Relaxed structures: Cd(0001) on Y2SiO5(001) (X2 oxyorthosilicate structure)

The metal film is strained to fit the substrate, and the learned potential PET-MAD placed it. DFT then relaxed the substrate's upper half and the film's two nearest planes, with the rest of the film rigid.

The interface (52 Cd, 40 O, 8 Si and 16 Y atoms), relaxed in r2SCAN+rVV10:
116
Lattice="-5.1204 -6.0694 0 10.7612 -6.0694 0 0 0 29.9507" pbc="T T F"
O 1.814 -6.316 5.5
O 9.755 -6.316 5.5
Y 4.06 -7.128 5.669
Y 1.24 -1.059 5.669
O 4.985 -9.04 5.752
O 2.164 -2.97 5.752
O -3.149 -5.138 6.25
O 4.791 -5.138 6.25
Y 3.616 -10.495 6.514
O -0.164 -7.99 6.462
O 7.777 -7.99 6.462
Y 0.795 -4.426 6.514
Si 1.278 -7.388 6.63
Si 9.219 -7.388 6.63
O 2.528 -8.464 6.711
O -0.293 -2.395 6.711
Y 6.379 -9.077 7.683
Si -2.506 -5.522 7.696
Si 5.435 -5.522 7.696
Y 3.559 -3.008 7.683
O -2.897 -7.14 7.769
O 5.044 -7.14 7.769
O -0.93 -5.231 7.825
O 7.011 -5.231 7.825
O 1.5 -6.542 8.027
O 9.441 -6.542 8.027
O 4.325 -9.807 8.432
O 1.505 -3.737 8.432
O -3.4 -4.798 8.832
O 4.541 -4.798 8.832
Y 3.204 -7.774 9.018
Y 0.383 -1.705 9.018
Y 0.476 -5.26 9.631
Y 8.421 -5.244 9.64
O -0.965 -8.36 9.708
O 7.004 -8.342 9.729
O 2.187 -9.32 10.292
O -0.677 -3.235 10.302
O 10.24 -6.334 10.528
O 2.218 -6.446 10.561
O 4.621 -7.862 10.875
Si -1.763 -7.606 10.891
Si 6.208 -7.579 10.918
O -1.401 -5.991 10.85
O 6.574 -5.963 10.903
Y -2.723 -4.009 10.907
O 1.768 -1.822 10.908
Y 5.229 -3.977 10.974
Si 5.239 -11.771 12.022
O 3.953 -10.74 12.043
Si 2.412 -5.695 11.993
O 1.104 -4.689 11.98
Y 2.992 -8.72 12.222
O -0.963 -8.082 12.238
O 3.822 -5.051 12.243
O 6.964 -8.051 12.29
O -4.106 -5.043 12.334
Y 0.119 -2.696 12.255
O -1.42 -4.146 12.899
O 6.571 -4.016 12.918
O 9.821 -6.891 13.027
Y -0.383 -6.113 13.018
O 1.904 -6.839 13.076
Y 7.539 -6.038 13.073
Cd -3.004 -4.383 14.44
Cd 0.79 -9.323 15
Cd 1.975 -6.441 15.529
Cd 3.103 -3.606 15.554
Cd 1.483 -1.196 15.604
Cd 4.808 -5.923 15.711
Cd -1.424 -1.732 15.715
Cd 6.508 -8.275 15.822
Cd 0.218 -4.072 15.844
Cd 5.382 -11.075 15.898
Cd 3.626 -8.749 15.881
Cd -0.822 -6.935 16.055
Cd 7.632 -5.427 16.201
Cd 3.209 -5.266 18.424
Cd -1.316 -3.419 18.362
Cd 2.051 -8.062 18.451
Cd 4.911 -7.591 18.542
Cd -2.46 -6.194 18.454
Cd -0.15 -0.609 18.483
Cd 6.642 -9.947 18.565
Cd 7.769 -7.182 18.645
Cd 0.385 -5.729 18.625
Cd 6.033 -4.796 18.598
Cd 1.528 -2.941 18.584
Cd 4.359 -2.494 18.585
Cd 3.787 -10.375 18.667
Cd 5.302 -11.017 21.267
Cd 0.769 -9.15 21.267
Cd 3.607 -8.683 21.267
Cd 6.444 -8.216 21.267
Cd 9.281 -7.749 21.267
Cd -0.926 -6.815 21.267
Cd 1.911 -6.348 21.267
Cd 4.748 -5.881 21.267
Cd 7.585 -5.415 21.267
Cd -2.622 -4.481 21.267
Cd 0.215 -4.014 21.267
Cd 3.053 -3.547 21.267
Cd 1.357 -1.213 21.267
Cd 3.791 -10.395 24.053
Cd 6.628 -9.928 24.053
Cd -0.742 -8.527 24.053
Cd 2.096 -8.06 24.053
Cd 4.933 -7.593 24.053
Cd 7.77 -7.126 24.053
Cd -2.437 -6.193 24.053
Cd 0.4 -5.726 24.053
Cd 3.237 -5.259 24.053
Cd 6.074 -4.792 24.053
Cd -1.296 -3.391 24.053
Cd 1.542 -2.925 24.053
Cd -0.154 -0.59 24.053

The substrate's slab alone (40 O, 8 Si and 16 Y atoms), relaxed in r2SCAN+rVV10:
64
Lattice="-5.1204 -6.0694 0 10.7612 -6.0694 0 0 0 29.9507" pbc="T T F"
O 1.814 -6.316 5.5
O 9.755 -6.316 5.5
Y 4.06 -7.128 5.669
Y 1.24 -1.059 5.669
O 4.985 -9.04 5.752
O 2.164 -2.97 5.752
O -3.149 -5.138 6.25
O 4.791 -5.138 6.25
Y 3.616 -10.495 6.514
O -0.164 -7.99 6.462
O 7.777 -7.99 6.462
Y 0.795 -4.426 6.514
Si 1.278 -7.388 6.63
Si 9.219 -7.388 6.63
O 2.528 -8.464 6.711
O -0.293 -2.395 6.711
Y 6.379 -9.077 7.683
Si -2.506 -5.522 7.696
Si 5.435 -5.522 7.696
Y 3.559 -3.008 7.683
O -2.897 -7.14 7.769
O 5.044 -7.14 7.769
O -0.93 -5.231 7.825
O 7.011 -5.231 7.825
O 1.5 -6.542 8.027
O 9.441 -6.542 8.027
O 4.325 -9.807 8.432
O 1.505 -3.737 8.432
O -3.4 -4.798 8.832
O 4.541 -4.798 8.832
Y 3.204 -7.774 9.018
Y 0.383 -1.705 9.018
Y 0.479 -5.25 9.632
Y 8.42 -5.25 9.632
O -0.974 -8.387 9.757
O 6.967 -8.387 9.757
O 2.138 -9.334 10.244
O -0.683 -3.265 10.244
O 2.153 -6.521 10.629
O 10.094 -6.521 10.629
O 4.574 -7.855 10.864
Si -1.777 -7.601 10.92
Si 6.163 -7.601 10.919
O -1.372 -5.986 10.855
O 6.569 -5.986 10.855
O 1.754 -1.785 10.864
Y -2.737 -4.023 10.982
Y 5.204 -4.023 10.982
Si 5.205 -11.775 12.038
O 3.961 -10.69 11.966
Si 2.385 -5.705 12.038
O 1.14 -4.621 11.966
Y 2.85 -8.681 12.167
O -4.109 -5.124 12.223
O 3.832 -5.124 12.223
Y 0.029 -2.611 12.167
O -1.059 -8.02 12.324
O 6.882 -8.02 12.324
O -1.325 -4.092 12.905
O 6.616 -4.092 12.905
Y -0.396 -6.001 12.951
Y 7.545 -6.001 12.951
O 1.839 -6.786 13.157
O 9.78 -6.786 13.157

The strained film alone (52 Cd atoms), relaxed in r2SCAN+rVV10:
52
Lattice="-5.1204 -6.0694 0 10.7612 -6.0694 0 0 0 29.9507" pbc="T T F"
Cd 6.07 -11.424 15.388
Cd 1.537 -9.557 15.388
Cd 4.375 -9.09 15.388
Cd 7.212 -8.623 15.388
Cd -0.158 -7.223 15.388
Cd 2.679 -6.756 15.388
Cd 5.516 -6.289 15.388
Cd 8.353 -5.822 15.388
Cd -1.854 -4.888 15.388
Cd 0.983 -4.421 15.388
Cd 3.821 -3.954 15.388
Cd -0.712 -2.087 15.388
Cd 2.125 -1.62 15.388
Cd 4.539 -10.8 18.187
Cd 0.007 -8.933 18.187
Cd 2.844 -8.466 18.187
Cd 5.681 -7.999 18.187
Cd 8.518 -7.532 18.187
Cd -1.689 -6.598 18.187
Cd 1.148 -6.131 18.187
Cd 3.985 -5.664 18.187
Cd 6.823 -5.198 18.187
Cd -3.385 -4.264 18.187
Cd -0.548 -3.797 18.187
Cd 2.29 -3.33 18.187
Cd 0.594 -0.996 18.187
Cd 6.055 -11.417 20.892
Cd 1.522 -9.55 20.892
Cd 4.359 -9.083 20.892
Cd 7.196 -8.616 20.892
Cd -0.174 -7.215 20.892
Cd 2.664 -6.748 20.892
Cd 5.501 -6.282 20.892
Cd 8.338 -5.815 20.892
Cd -1.869 -4.881 20.892
Cd 0.968 -4.414 20.892
Cd 3.805 -3.947 20.892
Cd -0.728 -2.08 20.892
Cd 2.11 -1.613 20.892
Cd 4.544 -10.795 23.677
Cd 0.011 -8.927 23.677
Cd 2.848 -8.46 23.677
Cd 5.686 -7.993 23.677
Cd 8.523 -7.527 23.677
Cd -1.684 -6.593 23.677
Cd 1.153 -6.126 23.677
Cd 3.99 -5.659 23.677
Cd 6.827 -5.192 23.677
Cd -3.38 -4.258 23.677
Cd -0.543 -3.792 23.677
Cd 2.294 -3.325 23.677
Cd 0.599 -0.99 23.677
